Relaxed structures: I4/mmm In(110) on Fm-3m RbI(110)

10 cells of In(110) on 3 of RbI(110), with [3-3-1] along [001]; the film is strained by +4.1% and −1.2% in the plane and −2.4% along its normal. The learned potential PET-MAD placed the film on the substrate, for up to three pairs of terminations. DFT then relaxed up to 6 Å on each side of the interface, with the rest of the substrate held and the rest of the film rigid, and the same atoms of each slab alone.

The interface (I21In50Rb21), relaxed in r2SCAN+rVV10:
92
Lattice="0 7.3152 0 -15.5178 0 0 0 0 40.96" pbc="T T F"
Rb -10.344 0 6.643
Rb -5.171 0 6.643
Rb 0.002 0 6.643
I -10.344 3.662 6.567
I -5.172 3.662 6.567
I 0.001 3.662 6.567
I -12.933 0.004 9.083
I -7.76 0.004 9.083
I -2.588 0.004 9.083
Rb -12.929 3.661 9.093
Rb -7.756 3.661 9.093
Rb -2.583 3.661 9.093
Rb -10.345 0 11.714
Rb -5.173 0 11.714
Rb 0 0 11.714
I -10.345 3.658 11.714
I -5.173 3.658 11.714
I 0 3.658 11.714
I -12.931 0 14.3
I -7.759 0 14.3
I -2.586 0 14.3
Rb -12.931 3.658 14.3
Rb -7.759 3.658 14.3
Rb -2.586 3.658 14.3
Rb -10.345 0 16.887
Rb -5.173 0 16.887
Rb 0 0 16.887
I -10.345 3.658 16.887
I -5.173 3.658 16.887
I 0 3.658 16.887
I -7.784 0.019 19.458
Rb -12.916 3.653 19.47
Rb -7.784 3.676 19.467
Rb -2.575 3.655 19.458
I -12.95 7.31 19.468
I -2.519 7.311 19.495
Rb -5.159 0.052 21.904
I -5.178 3.698 21.932
Rb -10.391 0.047 21.988
I -15.509 3.614 21.974
I -10.347 3.695 22.009
Rb -15.434 7.242 22.107
In -14.612 3.637 25.093
In -7.021 3.954 25.11
In -2.583 5.594 25.11
In -11.881 2.213 25.235
In -4.104 2.506 25.167
In -9.902 5.207 25.213
In -12.796 6.378 25.181
In -8.357 0.739 25.268
In -1.241 1.261 25.41
In -5.45 6.881 25.511
In -15.482 6.066 27.02
In -9.351 3.026 27.405
In -10.893 0.191 27.613
In -14.107 1.522 27.601
In -1.593 3.442 27.559
In -4.676 4.606 27.595
In -6.318 1.762 27.656
In -12.408 4.52 27.714
In -7.806 6.044 27.743
In -3.142 0.288 27.786
In -8.522 1.006 29.954
In -0.763 1.006 29.954
In -11.626 2.469 29.954
In -3.867 2.469 29.954
In -14.729 3.932 29.954
In -6.971 3.932 29.954
In -10.074 5.395 29.954
In -2.315 5.395 29.954
In -13.178 6.858 29.954
In -5.419 6.858 29.954
In -10.851 0.269 32.23
In -3.092 0.269 32.23
In -13.955 1.732 32.23
In -6.196 1.732 32.23
In -9.299 3.195 32.23
In -1.54 3.195 32.23
In -12.403 4.658 32.23
In -4.644 4.658 32.23
In -15.507 6.121 32.23
In -7.748 6.121 32.23
In -8.524 1.003 34.532
In -0.765 1.003 34.532
In -11.628 2.466 34.532
In -3.869 2.466 34.532
In -14.731 3.929 34.532
In -6.972 3.929 34.532
In -10.076 5.392 34.532
In -2.317 5.392 34.532
In -13.18 6.855 34.532
In -5.421 6.855 34.532

The strained slab of I4/mmm In(110) alone (In50), relaxed in r2SCAN+rVV10:
50
Lattice="0 7.3152 0 -15.5178 0 0 0 0 22.4" pbc="T T F"
In -8.544 0.982 6.482
In -0.785 0.982 6.482
In -11.648 2.445 6.482
In -3.889 2.445 6.482
In -14.751 3.908 6.482
In -6.992 3.908 6.482
In -10.096 5.371 6.482
In -2.337 5.371 6.482
In -13.199 6.834 6.482
In -5.44 6.834 6.482
In -10.872 0.251 8.861
In -3.113 0.251 8.861
In -13.975 1.714 8.861
In -6.216 1.714 8.861
In -9.32 3.177 8.861
In -1.561 3.177 8.861
In -12.424 4.64 8.861
In -4.665 4.64 8.861
In -7.768 6.103 8.861
In -0.009 6.103 8.861
In -8.54 0.98 11.2
In -0.781 0.98 11.2
In -11.644 2.443 11.2
In -3.885 2.443 11.2
In -14.747 3.906 11.2
In -6.989 3.906 11.2
In -10.092 5.369 11.2
In -2.333 5.369 11.2
In -13.196 6.832 11.2
In -5.437 6.832 11.2
In -10.869 0.243 13.476
In -3.11 0.243 13.476
In -13.973 1.706 13.476
In -6.214 1.706 13.476
In -9.317 3.169 13.476
In -1.558 3.169 13.476
In -12.421 4.632 13.476
In -4.662 4.632 13.476
In -7.766 6.095 13.476
In -0.007 6.095 13.476
In -8.542 0.977 15.777
In -0.783 0.977 15.777
In -11.646 2.44 15.777
In -3.887 2.44 15.777
In -14.749 3.903 15.777
In -6.99 3.903 15.777
In -10.094 5.366 15.777
In -2.335 5.366 15.777
In -13.197 6.829 15.777
In -5.439 6.829 15.777
